Relaxed structures from a DFT study of HCl adsorbed on diamond(100)-(2×1), with one H on each dimer atom

They can include metastable forms and reference structures, such as a clean host or a free molecule. Learned potentials proposed many of the starting structures, and made any amorphous part.

A slab (C128ClH33), relaxed in r2SCAN+rVV10 with the first 64 atoms held:
162
Lattice="10.0616 0 0 0 10.0616 0 0 0 25" pbc="T T F"
H 0 0.053 5.001
H 2.515 0.054 5
H 5.031 0.055 5
H 7.546 0.054 5
H 0 2.539 5.028
H 2.516 2.54 5.028
H 5.031 2.541 5.029
H 7.546 2.54 5.028
H 0 5.085 5
H 2.516 5.085 5
H 5.031 5.085 5.001
H 7.546 5.085 5
H 0 7.57 5.028
H 2.517 7.57 5.029
H 5.031 7.57 5.028
H 7.545 7.57 5.029
C 0 0.473 6.012
C 2.515 0.473 6.011
C 5.031 0.474 6.012
C 7.546 0.473 6.011
C 0 2.096 6.029
C 2.515 2.097 6.029
C 5.031 2.097 6.03
C 7.546 2.097 6.029
C 0 5.504 6.012
C 2.515 5.504 6.012
C 5.031 5.504 6.012
C 7.546 5.504 6.012
C 0 7.127 6.03
C 2.516 7.127 6.03
C 5.031 7.127 6.029
C 7.546 7.127 6.03
C 1.258 0.11 6.818
C 3.773 0.11 6.818
C 6.288 0.11 6.818
C 8.804 0.11 6.818
C 1.258 2.446 6.843
C 3.773 2.446 6.844
C 6.289 2.446 6.844
C 8.804 2.446 6.843
C 1.258 5.141 6.818
C 3.773 5.141 6.819
C 6.288 5.141 6.819
C 8.804 5.141 6.818
C 1.258 7.477 6.843
C 3.774 7.477 6.843
C 6.288 7.477 6.843
C 8.804 7.477 6.843
C 1.258 3.808 7.638
C 3.773 3.808 7.638
C 6.289 3.808 7.638
C 8.804 3.808 7.638
C 1.258 8.839 7.638
C 3.773 8.839 7.638
C 6.288 8.839 7.638
C 8.804 8.839 7.638
C 1.258 1.258 7.823
C 3.773 1.258 7.823
C 6.288 1.258 7.823
C 8.804 1.258 7.823
C 1.258 6.289 7.823
C 3.773 6.289 7.824
C 6.288 6.289 7.824
C 8.804 6.289 7.823
C 0 3.809 8.563
C 2.515 3.809 8.563
C 5.031 3.809 8.563
C 7.546 3.809 8.563
C 0 8.839 8.563
C 2.515 8.839 8.563
C 5.031 8.839 8.563
C 7.546 8.839 8.563
C 0 1.261 8.675
C 2.515 1.261 8.675
C 5.031 1.261 8.675
C 7.546 1.261 8.675
C 0 6.292 8.675
C 2.515 6.292 8.675
C 5.031 6.292 8.675
C 7.546 6.292 8.675
C 0 2.556 9.456
C 2.515 2.556 9.456
C 5.031 2.556 9.456
C 7.546 2.556 9.456
C 0 7.587 9.457
C 2.515 7.587 9.457
C 5.031 7.587 9.457
C 7.546 7.587 9.457
C 0 0.008 9.569
C 2.515 0.008 9.569
C 5.031 0.008 9.569
C 7.546 0.008 9.569
C 0 5.039 9.568
C 2.515 5.039 9.569
C 5.031 5.039 9.569
C 7.546 5.039 9.569
C 1.258 2.558 10.308
C 3.773 2.558 10.308
C 6.289 2.558 10.308
C 8.804 2.558 10.307
C 1.258 7.589 10.308
C 3.773 7.589 10.309
C 6.288 7.589 10.309
C 8.804 7.589 10.308
C 1.258 0.008 10.494
C 3.773 0.008 10.494
C 6.289 0.009 10.494
C 8.804 0.009 10.494
C 1.258 5.04 10.494
C 3.773 5.04 10.494
C 6.289 5.04 10.495
C 8.804 5.04 10.494
C 1.257 1.371 11.288
C 3.775 1.371 11.288
C 6.289 1.371 11.289
C 8.803 1.371 11.288
C 1.257 3.707 11.312
C 3.774 3.707 11.312
C 6.289 3.707 11.313
C 8.803 3.707 11.312
C 1.258 6.402 11.29
C 3.773 6.402 11.29
C 6.289 6.402 11.29
C 8.804 6.402 11.29
C 1.258 8.737 11.314
C 3.773 8.738 11.314
C 6.289 8.738 11.313
C 8.804 8.738 11.313
C -0.001 1.72 12.101
C 2.516 1.72 12.101
C 5.031 1.722 12.103
C 7.546 1.722 12.103
C -0.001 3.345 12.119
C 2.516 3.346 12.118
C 5.031 3.344 12.12
C 7.546 3.344 12.12
C 0 6.752 12.103
C 2.515 6.752 12.103
C 5.031 6.752 12.103
C 7.546 6.752 12.103
C 0 8.375 12.12
C 2.515 8.375 12.12
C 5.031 8.375 12.12
C 7.546 8.375 12.12
H 2.525 1.264 13.098
H 5.031 1.281 13.105
H 7.547 1.281 13.105
H 10.054 1.271 13.101
H 2.524 3.78 13.124
H 5.031 3.763 13.131
H 7.547 3.763 13.131
H 10.055 3.773 13.127
H 0 6.312 13.106
H 2.515 6.313 13.106
H 5.031 6.312 13.106
H 7.546 6.312 13.105
H 0 8.793 13.132
H 2.515 8.793 13.132
H 5.031 8.794 13.132
H 7.546 8.794 13.131
H 1.399 2.493 14.485
Cl 1.242 2.486 15.759

A slab (C128ClH33), relaxed in r2SCAN+rVV10 with the first 64 atoms held:
162
Lattice="10.0616 0 0 0 10.0616 0 0 0 25" pbc="T T F"
H 0 0.053 5.001
H 2.515 0.054 5
H 5.031 0.055 5
H 7.546 0.054 5
H 0 2.539 5.028
H 2.516 2.54 5.028
H 5.031 2.541 5.029
H 7.546 2.54 5.028
H 0 5.085 5
H 2.516 5.085 5
H 5.031 5.085 5.001
H 7.546 5.085 5
H 0 7.57 5.028
H 2.517 7.57 5.029
H 5.031 7.57 5.028
H 7.545 7.57 5.029
C 0 0.473 6.012
C 2.515 0.473 6.011
C 5.031 0.474 6.012
C 7.546 0.473 6.011
C 0 2.096 6.029
C 2.515 2.097 6.029
C 5.031 2.097 6.03
C 7.546 2.097 6.029
C 0 5.504 6.012
C 2.515 5.504 6.012
C 5.031 5.504 6.012
C 7.546 5.504 6.012
C 0 7.127 6.03
C 2.516 7.127 6.03
C 5.031 7.127 6.029
C 7.546 7.127 6.03
C 1.258 0.11 6.818
C 3.773 0.11 6.818
C 6.288 0.11 6.818
C 8.804 0.11 6.818
C 1.258 2.446 6.843
C 3.773 2.446 6.844
C 6.289 2.446 6.844
C 8.804 2.446 6.843
C 1.258 5.141 6.818
C 3.773 5.141 6.819
C 6.288 5.141 6.819
C 8.804 5.141 6.818
C 1.258 7.477 6.843
C 3.774 7.477 6.843
C 6.288 7.477 6.843
C 8.804 7.477 6.843
C 1.258 3.808 7.638
C 3.773 3.808 7.638
C 6.289 3.808 7.638
C 8.804 3.808 7.638
C 1.258 8.839 7.638
C 3.773 8.839 7.638
C 6.288 8.839 7.638
C 8.804 8.839 7.638
C 1.258 1.258 7.823
C 3.773 1.258 7.823
C 6.288 1.258 7.823
C 8.804 1.258 7.823
C 1.258 6.289 7.823
C 3.773 6.289 7.824
C 6.288 6.289 7.824
C 8.804 6.289 7.823
C 0 3.808 8.563
C 2.515 3.808 8.563
C 5.031 3.808 8.563
C 7.546 3.808 8.563
C 0 8.839 8.563
C 2.515 8.839 8.563
C 5.031 8.84 8.563
C 7.546 8.839 8.563
C 0 1.261 8.675
C 2.515 1.261 8.675
C 5.031 1.261 8.675
C 7.546 1.261 8.675
C 0 6.292 8.675
C 2.515 6.292 8.675
C 5.031 6.292 8.675
C 7.546 6.292 8.675
C 0 2.556 9.457
C 2.515 2.556 9.457
C 5.031 2.556 9.457
C 7.546 2.556 9.457
C 0 7.587 9.456
C 2.515 7.587 9.457
C 5.031 7.587 9.457
C 7.547 7.587 9.456
C 0 0.008 9.569
C 2.515 0.009 9.569
C 5.031 0.009 9.569
C 7.546 0.008 9.569
C 0 5.039 9.569
C 2.515 5.039 9.569
C 5.031 5.039 9.569
C 7.546 5.039 9.569
C 1.258 2.558 10.308
C 3.773 2.558 10.308
C 6.288 2.558 10.308
C 8.804 2.558 10.308
C 1.257 7.589 10.308
C 3.773 7.589 10.308
C 6.289 7.589 10.308
C 8.804 7.589 10.308
C 1.258 0.009 10.494
C 3.773 0.01 10.494
C 6.288 0.009 10.494
C 8.804 0.009 10.494
C 1.258 5.039 10.494
C 3.773 5.039 10.494
C 6.289 5.039 10.494
C 8.804 5.04 10.494
C 1.258 1.371 11.289
C 3.773 1.371 11.29
C 6.289 1.371 11.29
C 8.804 1.371 11.289
C 1.258 3.707 11.313
C 3.773 3.707 11.313
C 6.289 3.707 11.313
C 8.804 3.707 11.313
C 1.257 6.402 11.288
C 3.772 6.401 11.288
C 6.29 6.402 11.288
C 8.804 6.402 11.289
C 1.257 8.738 11.312
C 3.772 8.738 11.312
C 6.29 8.738 11.312
C 8.804 8.738 11.313
C 0 1.721 12.103
C 2.515 1.721 12.103
C 5.031 1.721 12.103
C 7.546 1.721 12.103
C 0 3.344 12.12
C 2.515 3.344 12.12
C 5.031 3.344 12.12
C 7.546 3.344 12.12
C 0 6.752 12.103
C 2.515 6.751 12.102
C 5.031 6.75 12.101
C 7.546 6.752 12.103
C 0 8.375 12.12
C 2.515 8.376 12.119
C 5.031 8.377 12.117
C 7.546 8.375 12.12
H 0 1.281 13.105
H 2.515 1.281 13.106
H 5.031 1.282 13.106
H 7.546 1.281 13.105
H 0 3.763 13.131
H 2.515 3.763 13.132
H 5.031 3.762 13.132
H 7.546 3.763 13.131
H 0.001 6.312 13.105
H 2.508 6.304 13.102
H 5.04 6.294 13.098
H 7.546 6.312 13.105
H 0.001 8.794 13.131
H 2.507 8.803 13.128
H 5.04 8.813 13.124
H 7.546 8.794 13.131
H 3.971 7.563 14.503
Cl 3.757 7.514 15.767

A slab (C128ClH33), relaxed in r2SCAN+rVV10 with the first 64 atoms held:
162
Lattice="10.0616 0 0 0 10.0616 0 0 0 25" pbc="T T F"
H 0 0.053 5.001
H 2.515 0.054 5
H 5.031 0.055 5
H 7.546 0.054 5
H 0 2.539 5.028
H 2.516 2.54 5.028
H 5.031 2.541 5.029
H 7.546 2.54 5.028
H 0 5.085 5
H 2.516 5.085 5
H 5.031 5.085 5.001
H 7.546 5.085 5
H 0 7.57 5.028
H 2.517 7.57 5.029
H 5.031 7.57 5.028
H 7.545 7.57 5.029
C 0 0.473 6.012
C 2.515 0.473 6.011
C 5.031 0.474 6.012
C 7.546 0.473 6.011
C 0 2.096 6.029
C 2.515 2.097 6.029
C 5.031 2.097 6.03
C 7.546 2.097 6.029
C 0 5.504 6.012
C 2.515 5.504 6.012
C 5.031 5.504 6.012
C 7.546 5.504 6.012
C 0 7.127 6.03
C 2.516 7.127 6.03
C 5.031 7.127 6.029
C 7.546 7.127 6.03
C 1.258 0.11 6.818
C 3.773 0.11 6.818
C 6.288 0.11 6.818
C 8.804 0.11 6.818
C 1.258 2.446 6.843
C 3.773 2.446 6.844
C 6.289 2.446 6.844
C 8.804 2.446 6.843
C 1.258 5.141 6.818
C 3.773 5.141 6.819
C 6.288 5.141 6.819
C 8.804 5.141 6.818
C 1.258 7.477 6.843
C 3.774 7.477 6.843
C 6.288 7.477 6.843
C 8.804 7.477 6.843
C 1.258 3.808 7.638
C 3.773 3.808 7.638
C 6.289 3.808 7.638
C 8.804 3.808 7.638
C 1.258 8.839 7.638
C 3.773 8.839 7.638
C 6.288 8.839 7.638
C 8.804 8.839 7.638
C 1.258 1.258 7.823
C 3.773 1.258 7.823
C 6.288 1.258 7.823
C 8.804 1.258 7.823
C 1.258 6.289 7.823
C 3.773 6.289 7.824
C 6.288 6.289 7.824
C 8.804 6.289 7.823
C 0 3.809 8.563
C 2.515 3.809 8.563
C 5.031 3.809 8.563
C 7.546 3.809 8.563
C 0 8.839 8.563
C 2.515 8.839 8.563
C 5.031 8.839 8.563
C 7.546 8.839 8.563
C 0 1.261 8.675
C 2.515 1.261 8.675
C 5.031 1.261 8.675
C 7.546 1.261 8.675
C 0 6.292 8.675
C 2.515 6.292 8.675
C 5.031 6.292 8.675
C 7.546 6.292 8.675
C 0 2.556 9.456
C 2.515 2.556 9.456
C 5.031 2.556 9.457
C 7.546 2.556 9.456
C 0 7.587 9.457
C 2.515 7.587 9.457
C 5.031 7.587 9.457
C 7.546 7.587 9.457
C 0 0.008 9.569
C 2.515 0.008 9.569
C 5.031 0.008 9.569
C 7.546 0.008 9.569
C 0 5.039 9.569
C 2.515 5.039 9.569
C 5.031 5.039 9.569
C 7.546 5.039 9.569
C 1.258 2.558 10.308
C 3.773 2.559 10.308
C 6.288 2.559 10.308
C 8.804 2.559 10.307
C 1.258 7.589 10.308
C 3.773 7.589 10.308
C 6.288 7.589 10.308
C 8.804 7.589 10.308
C 1.258 0.009 10.494
C 3.773 0.008 10.494
C 6.288 0.008 10.494
C 8.804 0.008 10.494
C 1.258 5.04 10.494
C 3.773 5.04 10.494
C 6.289 5.04 10.494
C 8.804 5.04 10.494
C 1.258 1.371 11.289
C 3.772 1.371 11.288
C 6.289 1.37 11.289
C 8.805 1.371 11.287
C 1.258 3.707 11.313
C 3.772 3.707 11.313
C 6.289 3.707 11.313
C 8.805 3.707 11.313
C 1.258 6.402 11.289
C 3.773 6.402 11.29
C 6.289 6.402 11.289
C 8.804 6.402 11.289
C 1.258 8.738 11.313
C 3.773 8.737 11.313
C 6.289 8.737 11.314
C 8.804 8.737 11.313
C 0 1.722 12.103
C 2.515 1.722 12.103
C 5.03 1.723 12.099
C 7.548 1.723 12.099
C 0 3.344 12.12
C 2.515 3.344 12.12
C 5.031 3.345 12.119
C 7.546 3.345 12.119
C 0 6.752 12.103
C 2.515 6.752 12.103
C 5.031 6.752 12.103
C 7.546 6.752 12.103
C 0 8.375 12.12
C 2.515 8.375 12.12
C 5.03 8.374 12.12
C 7.547 8.374 12.12
H -0.001 1.28 13.105
H 2.516 1.28 13.105
H 5.013 1.283 13.103
H 7.564 1.283 13.103
H 0 3.763 13.131
H 2.515 3.763 13.131
H 5.03 3.762 13.131
H 7.547 3.762 13.131
H 0 6.312 13.105
H 2.515 6.312 13.106
H 5.031 6.314 13.106
H 7.546 6.314 13.106
H -0.001 8.793 13.132
H 2.516 8.793 13.132
H 5.028 8.787 13.134
H 7.549 8.787 13.134
H 6.27 0.518 14.541
Cl 6.31 10.024 15.697

A slab (C128ClH33), relaxed in r2SCAN+rVV10 with the first 64 atoms held:
162
Lattice="10.0616 0 0 0 10.0616 0 0 0 25" pbc="T T F"
H 0 0.053 5.001
H 2.515 0.054 5
H 5.031 0.055 5
H 7.546 0.054 5
H 0 2.539 5.028
H 2.516 2.54 5.028
H 5.031 2.541 5.029
H 7.546 2.54 5.028
H 0 5.085 5
H 2.516 5.085 5
H 5.031 5.085 5.001
H 7.546 5.085 5
H 0 7.57 5.028
H 2.517 7.57 5.029
H 5.031 7.57 5.028
H 7.545 7.57 5.029
C 0 0.473 6.012
C 2.515 0.473 6.011
C 5.031 0.474 6.012
C 7.546 0.473 6.011
C 0 2.096 6.029
C 2.515 2.097 6.029
C 5.031 2.097 6.03
C 7.546 2.097 6.029
C 0 5.504 6.012
C 2.515 5.504 6.012
C 5.031 5.504 6.012
C 7.546 5.504 6.012
C 0 7.127 6.03
C 2.516 7.127 6.03
C 5.031 7.127 6.029
C 7.546 7.127 6.03
C 1.258 0.11 6.818
C 3.773 0.11 6.818
C 6.288 0.11 6.818
C 8.804 0.11 6.818
C 1.258 2.446 6.843
C 3.773 2.446 6.844
C 6.289 2.446 6.844
C 8.804 2.446 6.843
C 1.258 5.141 6.818
C 3.773 5.141 6.819
C 6.288 5.141 6.819
C 8.804 5.141 6.818
C 1.258 7.477 6.843
C 3.774 7.477 6.843
C 6.288 7.477 6.843
C 8.804 7.477 6.843
C 1.258 3.808 7.638
C 3.773 3.808 7.638
C 6.289 3.808 7.638
C 8.804 3.808 7.638
C 1.258 8.839 7.638
C 3.773 8.839 7.638
C 6.288 8.839 7.638
C 8.804 8.839 7.638
C 1.258 1.258 7.823
C 3.773 1.258 7.823
C 6.288 1.258 7.823
C 8.804 1.258 7.823
C 1.258 6.289 7.823
C 3.773 6.289 7.824
C 6.288 6.289 7.824
C 8.804 6.289 7.823
C 0 3.809 8.563
C 2.515 3.809 8.563
C 5.031 3.809 8.563
C 7.546 3.809 8.563
C 0 8.839 8.563
C 2.515 8.839 8.563
C 5.031 8.839 8.563
C 7.546 8.839 8.563
C 0 1.261 8.675
C 2.515 1.261 8.675
C 5.031 1.261 8.675
C 7.546 1.261 8.675
C 0 6.292 8.675
C 2.515 6.292 8.675
C 5.031 6.292 8.675
C 7.546 6.292 8.675
C 0 2.555 9.456
C 2.515 2.555 9.456
C 5.031 2.556 9.457
C 7.546 2.556 9.456
C 0 7.587 9.457
C 2.515 7.587 9.457
C 5.031 7.587 9.457
C 7.546 7.587 9.457
C 0 0.008 9.569
C 2.515 0.008 9.569
C 5.031 0.008 9.569
C 7.546 0.008 9.569
C 0 5.039 9.569
C 2.515 5.039 9.569
C 5.031 5.039 9.569
C 7.546 5.039 9.569
C 1.258 2.558 10.308
C 3.773 2.558 10.308
C 6.288 2.558 10.308
C 8.804 2.558 10.307
C 1.258 7.589 10.308
C 3.773 7.589 10.308
C 6.288 7.589 10.308
C 8.804 7.589 10.308
C 1.258 0.009 10.494
C 3.773 0.009 10.494
C 6.288 0.008 10.494
C 8.804 0.008 10.494
C 1.258 5.04 10.494
C 3.773 5.04 10.494
C 6.289 5.04 10.494
C 8.804 5.04 10.494
C 1.258 1.371 11.289
C 3.773 1.371 11.289
C 6.288 1.37 11.289
C 8.805 1.37 11.289
C 1.258 3.707 11.313
C 3.772 3.707 11.312
C 6.288 3.708 11.314
C 8.805 3.707 11.312
C 1.258 6.402 11.29
C 3.773 6.402 11.289
C 6.288 6.402 11.29
C 8.804 6.402 11.289
C 1.258 8.738 11.313
C 3.773 8.738 11.313
C 6.288 8.738 11.313
C 8.804 8.738 11.313
C 0 1.721 12.103
C 2.515 1.721 12.103
C 5.031 1.72 12.102
C 7.546 1.72 12.102
C 0 3.344 12.12
C 2.515 3.344 12.12
C 5.03 3.342 12.116
C 7.547 3.342 12.116
C 0 6.752 12.103
C 2.515 6.752 12.103
C 5.03 6.753 12.103
C 7.547 6.753 12.103
C 0 8.375 12.12
C 2.515 8.375 12.12
C 5.031 8.375 12.12
C 7.546 8.375 12.12
H 0 1.28 13.105
H 2.515 1.28 13.105
H 5.03 1.281 13.105
H 7.547 1.28 13.105
H -0.001 3.764 13.131
H 2.516 3.764 13.131
H 5.014 3.759 13.13
H 7.564 3.759 13.13
H -0.001 6.312 13.106
H 2.516 6.312 13.106
H 5.027 6.319 13.108
H 7.55 6.319 13.107
H 0 8.794 13.131
H 2.515 8.793 13.131
H 5.031 8.792 13.132
H 7.546 8.792 13.132
H 6.29 4.582 14.549
Cl 6.288 5.133 15.708
